Relaxed crystal structures

CrAsTe (P213), relaxed in PBE:
{"group": "P2_13", "cell": {"a": 6.378}, "sites": [["Cr", "4a", 0.0158, 0.0158, 0.0158], ["As", "4a", 0.6205, 0.6205, 0.6205], ["Te", "4a", 0.3802, 0.3802, 0.3802]]}
